Relaxed structures: amorphous SiO2/HfO2 with an oxide layer of 50% Ac and 50% Be

Each slab has the added oxide between SiO2 below and HfO2 above. Learned potentials melted, quenched and relaxed it. DFT then relaxed only its middle, for up to 12 steps.

A slab (Ac4Be4Hf24O106Si24), relaxed in r2SCAN:
162
Lattice="10.5 0 0 0 10.5 0 0 0 29" pbc="T T F"
O 4.413 2.258 5.347
O 3.94 5.146 5.397
O 2.058 3.404 5.536
O 4.41 7.723 5.651
O 5.436 10.142 5.739
O 2.868 0.084 5.808
O 1.858 6.798 5.806
Si 3.628 3.621 5.881
O 9.622 7.086 5.855
O 0.536 1.276 6.045
O 7.02 7.79 6.013
Si 4.308 0.776 6.096
Si 3.434 6.524 6.133
O 0.703 9.109 6.226
Si 5.616 8.594 6.302
O 10.113 3.799 6.377
Si 0.883 2.815 6.465
O 7.891 5.193 6.486
Si 0.564 7.515 6.483
Si 1.424 10.497 6.544
Si 8.194 6.815 6.607
O 8.135 2.381 7.198
Si 8.693 3.921 7.15
O 3.928 3.719 7.47
O 4.317 1.161 7.688
O 3.536 6.479 7.743
O 5.439 8.671 7.919
O 1.507 2.741 7.981
O 0.491 7.145 8.079
O 1.609 0.13 8.166
O 6.822 0.281 8.216
O 8.406 7.182 8.187
Si 4.563 2.6 8.425
Si 7.302 1.797 8.482
O 6.127 2.892 8.522
O 8.848 4.271 8.711
Si 1.221 1.483 8.969
Si 9.74 7.282 9.126
Si 6.03 9.64 9.069
O 10.225 0.944 9.285
Si 3.724 6.584 9.312
O 2.921 7.941 9.592
O 5.316 6.513 9.693
O 4.493 10.034 9.803
O 9.791 8.766 9.861
O 7.825 1.781 10.03
O 4.179 2.585 9.971
Si 8.934 4.725 10.248
O 9.847 6.086 10.227
O 3.042 5.466 10.287
O 6.915 9.071 10.272
O 1.841 1.863 10.408
Si 3.088 9.299 10.389
Si 10.406 10.192 10.385
O 1.524 9.876 10.607
O 7.49 5.248 10.738
Si 6.098 5.974 11.02
O 9.454 3.453 11.138
Si 3.221 2.173 11.175
Si 8.698 1.962 11.4
O 9.653 0.576 11.585
O 5.177 4.856 11.731
Si 3.563 5.054 11.778
Si 6.849 8.749 11.884
O 3.497 8.955 11.905
O 6.203 7.236 12.04
O 2.964 3.52 12.055
O 3.778 1.06 12.196
O 8.26 8.725 12.571
O 5.84 9.813 12.626
O 7.857 2.142 12.768
Si 4.239 10.084 12.798
O 3.17 5.893 13.062
O 3.756 9.774 14.275
Ac 2.046 4.117 14.411
Ac 9.046 9.06 14.744
O 0.843 10.22 14.723
Hf 7.392 1.996 14.776
Be 2.346 9.927 15.126
Be 0.169 0.997 15.164
O 9.047 0.998 15.197
O 5.741 1.152 15.238
O 0.329 5.53 15.274
Ac 4.67 7.375 15.271
O 0.908 2.233 15.682
O 6.841 8.56 15.944
O 3.001 5.816 15.965
O 2.462 8.512 15.983
Be 4.624 0.846 16.23
O 3.3 3.149 16.189
O 7.495 3.294 16.223
O 3.034 0.533 16.335
Hf 1.299 6.82 16.419
Be 2.276 2.003 16.597
O 10.098 7.971 16.646
Ac 9.973 3.67 17.197
O 5.136 5.208 17.308
O 4.637 8.266 17.601
O 5.078 0.296 17.697
Hf 3.363 4.375 17.813
O 8.24 5.183 17.844
O 1.281 5.277 17.782
Hf 6.515 9.084 17.809
Hf 3.048 9.481 17.799
O 8.457 10.119 17.93
O 1.08 10.353 17.985
Hf 6.532 4.072 18.078
O 1.939 2.513 18.18
O 1.771 7.866 18.434
Hf 10.145 8.96 18.374
O 4.641 3.056 18.734
O 7.376 7.744 18.874
O 6.958 2.196 18.962
O 9.887 2.13 19.095
Hf 1.178 1.214 19.449
Hf 8.352 0.908 19.519
Hf 5.067 1.27 19.471
Hf 1.233 6.19 19.602
Hf 8.333 6.184 19.555
O 10.014 7.473 19.636
O 3.168 0.144 19.676
O 2.893 5.052 19.834
O 6.766 4.903 19.947
O 6.539 10.317 19.922
O 10.124 4.978 19.98
O 10.102 10.264 20.049
O 1.345 0.983 21.623
O 4.846 0.981 21.62
O 8.347 0.981 21.62
O 1.345 6.234 21.63
O 4.845 6.232 21.625
O 8.35 6.23 21.628
O 1.348 3.708 21.823
O 4.846 3.707 21.821
O 8.349 3.705 21.82
O 1.348 8.956 21.82
O 4.848 8.955 21.817
O 8.352 8.954 21.82
Hf 3.097 4.822 22.113
Hf 6.599 4.819 22.111
Hf 10.098 4.822 22.114
Hf 3.098 10.07 22.105
Hf 6.6 10.068 22.105
Hf 10.099 10.07 22.107
Hf 1.347 2.234 23.209
Hf 4.847 2.231 23.206
Hf 8.348 2.231 23.206
Hf 1.348 7.486 23.213
Hf 4.848 7.484 23.209
Hf 8.35 7.484 23.211
O 3.1 0.939 23.576
O 6.598 0.94 23.574
O 10.095 0.938 23.579
O 3.096 3.38 23.636
O 6.598 3.38 23.634
O 10.098 3.379 23.636
O 3.103 6.19 23.585
O 6.595 6.191 23.58
O 10.096 6.188 23.588
O 3.097 8.632 23.633
O 6.6 8.632 23.632
O 10.1 8.63 23.636

A slab (Ac4Be4Hf24O106Si24), relaxed in r2SCAN:
162
Lattice="10.5 0 0 0 10.5 0 0 0 29" pbc="T T F"
O 0.461 9.756 5.335
O 0.655 1.933 5.441
O 9.621 7.134 5.53
O 3.019 0.403 5.768
O 9.746 4.379 5.834
Si 1.363 0.512 5.944
Si 9.87 8.713 6.029
O 8.379 9.39 6.019
Si 10.28 2.947 6.425
O 5.738 10.232 6.448
Si 9.252 5.818 6.478
Si 4.124 10.233 6.825
O 7.651 5.815 6.884
O 3.642 8.702 6.886
O 8.962 2.128 6.963
O 4.944 6.432 6.962
Si 7.14 9.61 7.076
O 2.16 6.698 7.425
O 0.056 8.493 7.482
O 1.25 0.537 7.561
Si 3.674 7.267 7.597
O 0.745 3.134 7.741
Si 6.43 6.566 7.676
O 6.796 8.162 7.739
O 10.139 5.967 7.835
Si 0.728 7.141 8.077
O 7.773 0.113 8.189
O 4.055 0.388 8.319
Si 8.644 1.46 8.415
Si 0.999 1.764 8.598
O 10.074 1.232 9.192
O 6.143 5.999 9.198
O 3.961 7.389 9.192
O 7.936 2.456 9.511
O 2.248 1.766 9.629
O 0.987 7.278 9.658
Si 3.454 0.646 9.786
Si 5.118 6.889 10.174
O 10.104 3.738 10.349
O 2.272 4.508 10.605
O 2.822 9.896 10.609
O 4.741 1.074 10.671
Si 8.77 2.909 10.847
O 5.662 8.223 10.931
O 4.654 3.569 11.13
Si 0.528 7.267 11.187
Si 0.813 4.28 11.276
O 4.369 6.045 11.306
O 9.543 7.87 11.284
Si 3.588 4.687 11.581
O 9.129 1.606 11.765
O 7.906 3.919 11.793
Si 4.834 2.155 11.852
O 0.452 5.778 11.855
O 0.91 0.261 12.133
O 1.56 8.148 12.093
Si 2.118 9.68 12.057
O 0.875 3.305 12.541
Si 5.84 8.458 12.535
Si 9.959 0.611 12.723
O 6.202 2.18 12.709
O 7.356 7.855 12.768
Si 8.951 8.17 12.77
O 3.555 1.917 12.883
O 9.114 9.763 12.963
O 3.109 4.451 13.122
O 5.948 10 13.083
Si 7.123 3.475 13.179
Be 2.223 3.018 13.277
O 3.031 9.875 13.382
O 4.893 7.583 13.473
Be 3.736 0.672 13.838
O 6.177 4.559 13.875
O 9.516 7.211 13.912
O 8.271 3.033 14.23
O 10.084 1.229 14.253
Be 8.539 1.598 14.611
Ac 0.047 4.95 14.615
Si 6.096 10.397 14.712
O 1.875 2.673 14.787
O 4.796 0.899 14.968
Be 1.018 1.388 15.01
Ac 6.965 6.731 15.032
O 7.524 0.576 15.115
Ac 4.165 3.73 15.343
Ac 3.432 8.023 15.374
O 5.786 9.053 15.551
O 1.528 0.241 15.882
O 1.89 5.872 15.864
O 8.731 5.487 16.004
O 4.934 5.977 16.041
O 0.057 4.351 17.586
O 3.576 9.755 17.607
O 10.37 1.476 17.736
O 3.55 1.831 17.668
O 3.498 4.484 17.698
O 6.994 7.061 17.721
Hf 1.898 0.554 17.755
O 6.844 1.849 17.752
O 6.846 4.566 17.789
O 10.456 6.938 17.781
O 3.392 7.095 17.819
O 6.905 9.856 17.845
Hf 8.733 5.6 17.949
Hf 1.7 5.679 17.889
Hf 8.499 0.641 18.029
Hf 5.205 0.438 18.127
Hf 5.189 5.762 18.08
O 1.496 9.445 18.967
O 8.968 9.467 19.05
Hf 0.02 3.04 19.192
Hf 6.98 8.353 19.234
Hf 3.431 3.135 19.291
Hf 6.881 3.189 19.291
Hf 10.463 8.15 19.336
Hf 3.396 8.418 19.274
O 8.757 4.129 19.409
O 1.692 4.233 19.469
O 1.732 1.699 19.642
O 5.138 4.267 19.595
O 5.158 9.514 19.566
O 8.595 1.642 19.722
O 5.168 1.707 19.739
O 5.216 7.034 19.707
O 8.664 6.967 19.74
O 1.721 6.974 19.751
O 3.435 2.863 21.397
O 6.937 2.864 21.397
O 10.438 2.861 21.4
O 3.438 8.113 21.395
O 6.941 8.114 21.394
O 10.441 8.114 21.393
O 3.437 0.336 21.59
O 6.94 0.338 21.591
O 10.437 0.334 21.593
O 3.438 5.586 21.593
O 6.936 5.586 21.592
O 10.435 5.586 21.594
Hf 1.687 1.45 21.881
Hf 5.189 1.45 21.879
Hf 8.689 1.451 21.883
Hf 1.687 6.7 21.877
Hf 5.188 6.701 21.878
Hf 8.685 6.7 21.88
Hf 3.437 4.113 22.982
Hf 6.935 4.114 22.982
Hf 10.436 4.114 22.983
Hf 3.437 9.364 22.979
Hf 6.939 9.364 22.979
Hf 10.438 9.361 22.981
O 1.687 8.068 23.348
O 5.19 8.069 23.349
O 1.688 0.009 23.407
O 5.187 0.01 23.404
O 8.687 0.01 23.409
O 1.687 2.818 23.354
O 5.187 2.817 23.352
O 8.689 2.819 23.354
O 1.687 5.259 23.405
O 5.187 5.26 23.406
O 8.684 5.259 23.408
O 8.688 8.069 23.351

A slab (Ac4Be4Hf24O106Si24), relaxed in r2SCAN:
162
Lattice="10.5 0 0 0 10.5 0 0 0 29" pbc="T T F"
O 3.448 8.718 5.294
O 0.634 7.739 5.448
O 6.03 9.548 5.423
O 8.596 8.468 5.782
O 4.009 0.845 5.89
Si 2.166 7.961 6.019
Si 4.506 9.771 6.005
O 7.993 0.663 6.055
O 9.42 3.087 6.173
O 2.666 6.396 6.246
Si 7.485 9.611 6.196
O 9.349 5.873 6.265
Si 9.773 7.464 6.338
O 10.472 0.589 6.439
O 3.148 3.468 6.357
Si 9.185 1.55 6.733
Si 3.411 1.947 6.952
Si 9.834 4.478 6.979
Si 2.521 4.906 6.954
O 0.948 4.583 7.128
O 1.863 9.152 7.134
Si 1.078 0.036 7.495
O 2.069 1.305 7.611
O 4.611 9.432 7.603
O 7.209 9.273 7.759
O 10.144 7.732 7.915
O 4.399 2.02 8.25
O 8.902 1.745 8.333
O 3.348 5.159 8.311
O 9.188 4.302 8.467
Si 5.838 8.989 8.557
O 0.243 10.16 8.835
O 5.655 7.423 8.946
Si 0.355 8.519 9.148
Si 4.546 6.01 9.268
Si 9.289 2.938 9.365
Si 4.451 3.039 9.58
O 5.256 4.534 9.589
O 1.89 8.092 9.575
O 5.874 9.962 9.834
O 0.331 2.706 9.853
O 0.963 5.191 10.099
O 2.945 3.331 10.169
O 3.361 0.354 10.427
O 10.086 7.783 10.38
O 5.244 2.077 10.636
Si 1.418 3.688 10.555
O 3.773 6.621 10.565
Si 4.921 0.422 10.73
O 8.319 2.988 10.656
Si 0.2 6.368 10.963
Si 2.575 7.655 11.022
O 9.412 5.667 11.554
Be 2.523 10.336 11.587
O 1.464 6.79 11.924
O 2.904 8.877 11.96
O 1.293 3.458 12.198
O 5.269 0.037 12.261
Si 8.277 2.768 12.268
O 1.665 0.84 12.401
O 9.644 1.918 12.683
Si 0.76 2.048 12.911
O 6.99 2.129 12.934
Si 8.631 5.756 12.969
O 7.409 6.737 13.069
O 8.427 4.148 13.188
Ac 4.501 1.899 13.581
Ac 6.505 8.972 13.751
O 9.819 6.339 13.999
O 9.269 9.047 14.144
O 0.963 2.114 14.55
Si 9.53 7.67 14.909
O 4.595 10.335 15.03
O 7.49 0.196 15.091
Be 8.9 10.221 15.117
Be 0.808 0.678 15.22
Ac 1.871 5.91 15.176
O 1.977 10.297 15.209
O 5.438 3.179 15.262
Ac 7.915 2.63 15.419
O 5.783 7.151 15.431
O 3.343 7.984 15.616
O 2.776 3.709 15.691
Si 3.297 9.621 15.687
Be 1.292 3.074 15.932
O 7.566 4.932 15.859
O 8.244 7.499 15.877
O 0.313 7.679 15.899
O 9.979 0.453 15.965
O 0.187 4.212 16.036
Si 7.069 6.393 16.099
Hf 4.425 3.72 16.861
O 3.898 5.759 17.177
Hf 4.744 7.643 17.2
O 3.664 9.654 17.337
O 3.676 1.942 17.42
O 1.114 2.327 17.553
O 6.292 2.281 17.641
O 6.484 6.432 17.646
O 9.086 2.484 17.678
O 1.317 5.928 17.706
O 6.108 9.317 17.779
O 1.119 9.496 17.831
Hf 0.066 7.686 17.938
Hf 5.105 0.624 18.025
Hf 10.241 0.626 18.045
Hf 10.318 4.24 18.047
O 9.272 6.153 18.237
O 9.128 9.07 18.156
O 3.643 3.987 18.97
O 3.673 7.625 19.024
Hf 2.485 2.298 19.135
Hf 2.701 5.764 19.13
Hf 7.656 2.464 19.205
Hf 2.506 9.382 19.238
Hf 7.517 9.438 19.244
Hf 7.551 5.749 19.296
O 8.768 0.691 19.397
O 3.679 0.57 19.505
O 8.853 4.106 19.496
O 1.181 4.112 19.627
O 6.317 0.649 19.693
O 1.101 0.706 19.681
O 6.372 4.164 19.697
O 1.15 7.668 19.699
O 6.806 7.627 19.82
O 2.346 2.399 21.358
O 7.596 2.389 21.359
O 2.349 5.888 21.353
O 7.598 5.891 21.356
O 2.348 9.391 21.357
O 7.599 9.385 21.358
O 10.319 2.394 21.549
O 5.073 5.889 21.549
O 10.322 5.891 21.546
O 5.073 9.388 21.549
O 5.071 2.389 21.552
O 10.324 9.394 21.552
Hf 0.937 0.644 21.842
Hf 6.187 0.638 21.843
Hf 0.94 4.143 21.839
Hf 6.188 4.14 21.842
Hf 0.94 7.64 21.837
Hf 6.191 7.638 21.842
Hf 3.603 2.39 22.941
Hf 8.853 2.391 22.942
Hf 3.604 5.888 22.938
Hf 8.856 5.889 22.939
Hf 3.604 9.387 22.94
Hf 8.854 9.389 22.941
O 2.31 0.646 23.311
O 7.56 0.64 23.312
O 2.311 4.146 23.315
O 7.562 4.143 23.312
O 2.312 7.64 23.309
O 7.563 7.641 23.316
O 4.75 0.637 23.365
O 10.001 0.642 23.367
O 4.753 4.139 23.366
O 10.004 4.141 23.365
O 4.753 7.638 23.366
O 10.004 7.639 23.362

A slab (Ac4Be4Hf24O106Si24), relaxed in r2SCAN:
162
Lattice="10.5 0 0 0 10.5 0 0 0 29" pbc="T T F"
O 0.962 0.732 5.44
O 6.463 9.793 5.386
O 8.982 10.395 5.447
O 8.366 7.775 5.624
O 3.79 0.089 5.668
O 9.45 2.54 5.688
O 7.145 3.904 5.767
Si 9.97 1.032 6.048
O 9.337 5.275 5.997
Si 7.912 9.303 5.965
O 4.889 5.607 6.07
O 4.597 8.189 6.115
Si 5.062 9.721 6.224
Si 2.286 0.317 6.304
O 4.737 3.018 6.31
Si 8.681 3.822 6.335
Si 5.747 4.28 6.502
Si 9.066 6.73 6.679
Si 4.341 6.861 6.975
O 0.046 7.358 7.009
O 1.889 9.407 7.016
O 2.49 1.681 7.177
O 2.732 6.909 7.321
Si 3.699 2.698 7.5
Si 1.471 7.931 7.573
O 7.829 9.237 7.599
O 9.979 0.842 7.663
O 5.452 10.163 7.763
O 8.011 6.479 7.939
O 8.748 3.639 7.955
O 3.157 4.156 8.04
O 6.177 4.528 8.053
O 5.326 6.929 8.285
O 4.516 2.015 8.719
O 0.675 4.201 8.679
Si 6.609 5.971 8.659
Si 6.807 9.943 8.653
O 7.649 0.804 9.02
Si 9.276 0.775 9.118
Si 9.741 3.642 9.222
O 1.118 8.127 9.17
Si 2.163 4.207 9.292
O 9.757 2.148 9.867
O 9.768 9.925 9.871
O 6.582 9.106 9.986
O 2.377 2.78 10.078
Si 3.95 2.328 10.245
O 2.747 5.42 10.203
O 7 5.934 10.214
Si 10.427 8.482 10.222
O 9.347 7.263 10.323
O 9.311 4.643 10.421
O 4.63 3.652 10.947
Si 8.494 5.995 10.863
O 4.099 1.128 11.282
Si 3.734 4.964 11.467
Si 6.429 9.384 11.604
O 0.483 8.546 11.73
O 4.81 9.214 11.896
O 6.89 0.351 12.024
O 4.844 5.986 12.029
O 7.131 8.148 12.363
Si 3.975 10.476 12.436
O 8.315 5.802 12.462
O 2.601 4.643 12.551
O 2.431 10.069 12.579
Si 1.256 9.08 13.047
Hf 6.329 6.526 13.182
Ac 6.463 2.139 13.49
Ac 0.362 5.505 13.457
O 1.752 7.681 13.73
O 4.578 0.544 13.832
Be 3.033 4.162 13.985
O 0.275 9.912 14.034
O 4.345 3.26 14.11
Be 10.037 0.677 14.368
O 5.331 7.64 14.531
O 8.525 0.995 14.563
O 1.608 3.825 14.691
O 6.597 5.08 14.672
O 3.577 5.491 14.86
Hf 3.168 7.396 15.292
O 9.71 6.073 15.394
O 0.065 1.646 15.604
O 2.982 9.399 15.614
O 8.416 3.349 15.683
Hf 4.91 4.228 15.791
Hf 4.278 0.413 15.917
Si 8.936 1.866 15.914
O 5.678 2.22 16.104
Si 5.87 8.02 16.082
O 5.856 9.614 16.179
Hf 8.038 5.317 16.294
O 7.236 7.232 16.378
O 2.556 1.309 16.546
Hf 1.621 3.068 16.526
O 1.664 7.151 16.55
Be 0.214 6.389 16.712
Ac 0.677 9.634 16.767
O 4.555 7.4 16.887
O 0.415 4.724 17.141
O 3.401 3.977 17.174
O 8.774 1.048 17.305
O 6.152 4.737 17.332
O 9.887 7.494 17.615
Be 5.843 1.884 17.672
O 4.777 0.791 17.907
O 8.509 4.683 18.208
O 1.5 2.904 18.697
O 1.954 9.837 18.679
O 6.802 2.337 18.844
Ac 3.096 7.563 18.944
Hf 10.463 4.397 19.041
Hf 6.662 4.742 19.226
Hf 8.708 7.629 19.209
Hf 3.371 0.6 19.305
Hf 8.349 1.134 19.294
Hf 3.129 4.097 19.253
O 7.022 6.64 19.277
O 1.733 5.5 19.381
O 9.05 9.642 19.541
O 4.6 5.513 19.648
O 9.604 2.529 19.791
O 4.159 2.481 19.87
O 9.77 6.114 19.924
O 4.349 9.525 19.873
O 8.337 0.76 21.447
O 8.337 4.256 21.447
O 8.339 7.753 21.444
O 3.084 0.754 21.461
O 3.085 4.243 21.468
O 3.087 7.742 21.46
O 5.607 0.756 21.644
O 5.609 4.254 21.65
O 5.611 7.752 21.64
O 0.362 0.756 21.656
O 0.362 4.254 21.659
O 0.365 7.756 21.651
Hf 4.49 2.504 21.946
Hf 9.746 2.506 21.939
Hf 4.492 6.002 21.945
Hf 9.748 6.006 21.935
Hf 4.494 9.502 21.938
Hf 9.749 9.506 21.936
Hf 1.829 0.752 23.047
Hf 7.078 0.756 23.029
Hf 7.081 4.256 23.032
Hf 1.829 7.751 23.045
Hf 7.08 7.755 23.027
Hf 1.827 4.251 23.052
O 3.121 2.496 23.425
O 8.368 2.509 23.404
O 3.12 6 23.42
O 8.369 6.01 23.399
O 3.121 9.497 23.408
O 8.368 9.506 23.396
O 0.677 2.503 23.476
O 5.929 2.506 23.466
O 0.677 6.006 23.472
O 5.93 6.009 23.466
O 0.678 9.503 23.473
O 5.929 9.506 23.459

A slab (Ac4Be4Hf24O106Si24), relaxed in r2SCAN:
162
Lattice="10.5 0 0 0 10.5 0 0 0 29" pbc="T T F"
O 3.967 4.629 5.241
O 3.258 1.998 5.476
O 1.226 3.705 5.532
O 4.621 7.228 5.574
Si 2.859 3.557 5.835
O 6.643 5.344 5.904
Si 5.016 5.669 5.988
O 6.356 9.007 6.238
O 9.648 1.973 6.304
O 9.304 4.615 6.284
O 8.404 7.239 6.342
O 3.869 9.921 6.293
Si 10.417 3.417 6.514
Si 4.815 8.59 6.508
O 8.76 9.915 6.465
Si 3.644 0.997 6.723
Si 8.084 5.656 6.668
Si 7.81 8.662 6.87
Si 8.967 0.831 7.253
O 5.014 1.647 7.311
O 2.965 3.715 7.447
O 4.716 5.544 7.565
O 7.546 1.38 7.811
O 2.458 1.23 7.865
O 0.539 3.223 8.033
O 4.599 8.04 8.037
O 2.336 6.853 8.221
O 8.011 5.58 8.297
Si 2.073 2.758 8.399
O 9.85 0.458 8.547
Si 6.07 1.26 8.458
Si 3.93 6.607 8.463
O 7.625 8.585 8.503
O 5.637 10.237 8.827
O 10.43 6.488 9.021
O 0.984 8.976 9.113
Si 1.236 7.394 9.272
O 5.851 2.455 9.509
Si 9.014 5.826 9.571
Si 10.494 10.114 9.756
O 2.527 3.067 9.9
O 4.175 6.235 10.002
Si 7.947 8.421 10.061
O 8.282 6.922 10.505
O 9.224 9.317 10.514
Si 5.536 9.935 10.481
O 9.152 4.586 10.604
O 1.785 7.102 10.787
O 6.625 8.817 10.874
O 0.673 0.342 10.972
Si 5.898 2.338 11.108
O 4.107 9.489 11.064
Si 3.175 6.39 11.264
O 5.997 0.742 11.351
Si 2.954 3.355 11.429
O 7.214 3.084 11.601
O 4.506 2.91 11.737
O 2.882 4.923 11.846
Si 8.597 3.865 11.979
O 1.921 2.606 12.356
O 9.745 2.795 12.373
O 3.868 7.284 12.384
Si 3.832 8.896 12.584
Ac 0.244 9.776 13.044
O 2.486 9.413 13.209
Si 0.601 2.75 13.293
O 8.152 4.744 13.275
O 5.133 9.263 13.556
Be 6.647 4.498 13.74
O 5.661 5.632 13.987
O 0.637 1.358 14.127
O 4.174 1.164 14.18
Be 4.647 2.631 14.172
O 6.145 3.084 14.199
O 0.668 3.997 14.281
Si 5.255 0.069 14.57
O 6.758 0.565 14.602
Be 7.153 2.051 14.741
O 3.496 3.41 14.796
O 0.472 7.401 14.921
O 3.677 7.263 15.028
Hf 4.006 5.249 15.109
Ac 6.215 7.621 15.405
O 8.448 2.404 15.523
O 9.257 10.322 15.495
Ac 9.819 5.102 15.761
O 8.47 7.243 15.922
Ac 2.255 1.311 15.982
Hf 2.132 7.644 16.131
O 1.394 9.513 16.064
O 4.814 10.013 16.065
Hf 9.902 8.593 16.291
Si 8.927 1.148 16.419
O 2.317 5.509 16.523
O 5.291 5.461 16.574
O 10.234 1.542 17.389
O 0.39 7.143 17.509
O 7.863 0.613 17.581
O 3.385 8.195 17.811
O 6.405 8.528 17.793
O 6.781 3.06 17.888
O 3.555 3.233 17.93
O 0.207 4.038 17.98
Hf 4.748 9.732 18.073
O 9.87 9.319 18.195
O 3.106 0.523 18.281
Hf 5.534 4.515 18.301
Hf 2.065 4.676 18.349
Be 8.955 10.476 18.547
O 6.888 5.795 18.955
O 3.912 5.573 19.106
O 5.428 0.721 19.327
Hf 10.256 2.498 19.324
Hf 7.119 1.914 19.421
Hf 0.06 7.777 19.413
Hf 3.664 1.983 19.508
Hf 6.854 7.602 19.501
O 1.485 6.176 19.604
Hf 3.207 7.321 19.628
O 8.937 0.899 19.749
O 1.752 3.039 19.891
O 5.261 3.241 20.026
O 8.649 3.401 19.986
O 8.641 8.242 20.041
O 5.006 8.476 19.974
O 1.673 8.725 20.033
O 3.419 2.115 21.666
O 6.916 2.117 21.665
O 10.414 2.115 21.662
O 3.419 7.365 21.665
O 6.912 7.366 21.667
O 10.417 7.364 21.662
O 3.42 4.642 21.858
O 6.913 4.643 21.859
O 10.418 4.64 21.857
O 3.419 9.892 21.858
O 6.915 9.894 21.856
O 10.417 9.892 21.857
Hf 1.669 3.526 22.145
Hf 5.166 3.525 22.149
Hf 8.666 3.527 22.146
Hf 1.667 8.778 22.143
Hf 5.167 8.775 22.147
Hf 8.666 8.778 22.146
Hf 3.419 0.861 23.249
Hf 6.918 0.863 23.249
Hf 10.418 0.865 23.246
Hf 3.419 6.112 23.248
Hf 10.418 6.112 23.245
Hf 6.916 6.111 23.25
O 1.663 2.158 23.619
O 5.171 2.156 23.625
O 8.669 2.156 23.621
O 1.664 7.406 23.615
O 5.167 7.405 23.623
O 8.669 7.403 23.616
O 1.67 4.964 23.672
O 5.165 4.962 23.68
O 8.666 4.962 23.672
O 1.67 10.216 23.67
O 5.168 10.213 23.676
O 8.666 10.214 23.672

A slab (Ac4Be4Hf24O106Si24), relaxed in r2SCAN:
162
Lattice="10.5 0 0 0 10.5 0 0 0 29" pbc="T T F"
O 2.502 4.258 5.22
O 5.231 5.897 5.442
O 10.445 3.09 5.638
Si 3.899 4.96 5.869
O 7.493 2.953 6.064
O 7.966 6.501 6.099
Si 1.437 3.488 6.233
O 4.702 3.563 6.197
Si 9.06 3.06 6.579
Si 6.396 6.218 6.586
O 0.376 6.528 6.612
O 3.147 6.063 6.842
O 2.119 2.193 6.897
Si 6.14 3.351 6.946
Si 9.309 6.097 6.982
O 9.16 4.525 7.223
O 5.918 7.503 7.442
O 6.425 4.864 7.523
Si 1.668 5.991 7.532
O 9.197 1.808 7.612
O 1.319 4.409 7.593
O 5.834 2.175 8.016
O 5.696 10.062 8.18
O 3.481 0.656 8.262
Si 2.323 1.757 8.449
O 9.209 6.753 8.43
Si 6.169 8.598 8.601
Si 5.029 0.92 8.68
O 7.749 8.847 8.793
O 0.892 1.212 8.971
O 1.892 6.64 9.012
Si 9.854 1.72 9.094
O 10.369 8.875 9.219
Si 0.139 7.273 9.263
O 2.916 2.729 9.667
O 9.036 0.533 9.827
Si 8.903 9.428 9.757
O 5.288 8.034 9.866
O 9.604 3.021 10.002
O 5.393 0.974 10.223
O 10.439 6.948 10.795
O 5.577 5.72 11.136
Si 3.43 2.519 11.223
Si 5.097 7.262 11.287
O 8.561 9.085 11.305
O 7.494 3.797 11.411
O 4.916 3.183 11.518
Si 9.079 3.473 11.469
O 3.343 0.993 11.771
Si 5.998 4.337 11.895
O 10.032 4.706 11.881
O 3.593 7.382 11.957
Si 10.263 6.242 12.195
O 6.099 8.11 12.243
O 2.481 3.372 12.27
Be 7.62 8.367 12.273
Ac 5.676 0.29 12.39
O 9.57 2.337 12.585
O 8.906 6.806 12.923
O 1.82 9.187 12.876
Be 2.636 0.165 13.03
O 1.095 6.617 13.066
Si 2.432 7.695 13.099
O 1.493 1.226 13.492
O 6.037 4.597 13.466
Ac 9.972 10.32 13.481
Si 2.067 2.736 13.71
O 7.874 8.931 13.735
O 7.435 1.015 13.959
Si 9.834 2.983 14.132
O 3.866 10.479 14.064
O 8.704 4.069 14.227
O 0.821 3.708 14.257
Si 8.418 7.541 14.356
O 2.952 7.355 14.605
O 3.207 2.661 14.849
O 7.158 6.775 14.954
O 9.934 1.726 15.136
O 9.762 7.901 15.147
Hf 7.028 4.638 15.189
Si 6.981 1.165 15.499
Hf 3.752 0.998 15.84
O 6.568 2.721 15.757
O 5.681 0.211 15.863
Ac 0.785 6.27 15.883
Ac 5.06 7.888 15.885
O 2.184 10.437 16.295
O 5.475 5.337 16.428
O 8.201 0.623 16.513
O 8.704 5.194 16.481
Be 9.684 1.343 16.666
O 4.001 2.429 17.614
O 9.911 2.595 17.679
O 3.199 7.865 17.676
O 7.158 8.123 17.722
O 10.297 0.111 17.789
O 0.389 7.923 17.767
Hf 5.026 4.176 17.976
Hf 1.791 9.627 18.065
Hf 8.341 9.788 18.149
O 6.96 3.43 18.239
Hf 8.831 4.269 18.178
O 0.38 5.137 18.237
O 3.083 5.057 18.211
O 3.801 10.356 18.376
O 6.549 0.087 18.465
Si 1.743 4.729 19.046
O 5.337 6.002 19.154
Be 5.18 10.03 19.163
O 8.623 5.98 19.346
O 1.664 0.737 19.449
Hf 10.339 1.657 19.437
Hf 3.528 7.09 19.444
Hf 6.96 7.186 19.444
Hf 3.543 1.618 19.478
Hf 10.455 7.094 19.492
Hf 6.84 1.81 19.573
O 8.613 0.675 19.678
O 1.693 3.295 19.782
O 8.791 8.489 19.843
O 5.056 3.245 19.912
O 1.755 8.487 19.92
O 5.198 8.511 19.866
O 8.86 3.194 20.005
O 1.75 5.99 20.071
O 5.175 0.735 20.235
O 3.462 2.108 21.587
O 6.964 2.111 21.586
O 10.465 2.108 21.587
O 3.463 7.359 21.59
O 6.967 7.36 21.589
O 10.466 7.359 21.589
O 3.469 4.635 21.783
O 6.97 4.637 21.781
O 10.47 4.636 21.784
O 3.468 9.884 21.783
O 6.969 9.886 21.78
O 10.469 9.884 21.783
Hf 1.719 3.52 22.073
Hf 5.219 3.522 22.07
Hf 8.719 3.522 22.071
Hf 1.718 8.771 22.075
Hf 5.218 8.772 22.072
Hf 8.718 8.772 22.073
Hf 3.469 0.858 23.171
Hf 6.97 0.858 23.169
Hf 10.469 0.857 23.171
Hf 3.471 6.105 23.173
Hf 6.97 6.107 23.172
Hf 10.471 6.107 23.173
O 1.715 2.15 23.546
O 5.216 2.152 23.542
O 8.716 2.152 23.542
O 1.716 7.4 23.548
O 5.216 7.401 23.545
O 8.719 7.401 23.546
O 1.721 4.959 23.598
O 5.221 4.96 23.597
O 8.72 4.96 23.596
O 1.719 10.209 23.597
O 5.22 10.21 23.596
O 8.719 10.21 23.596
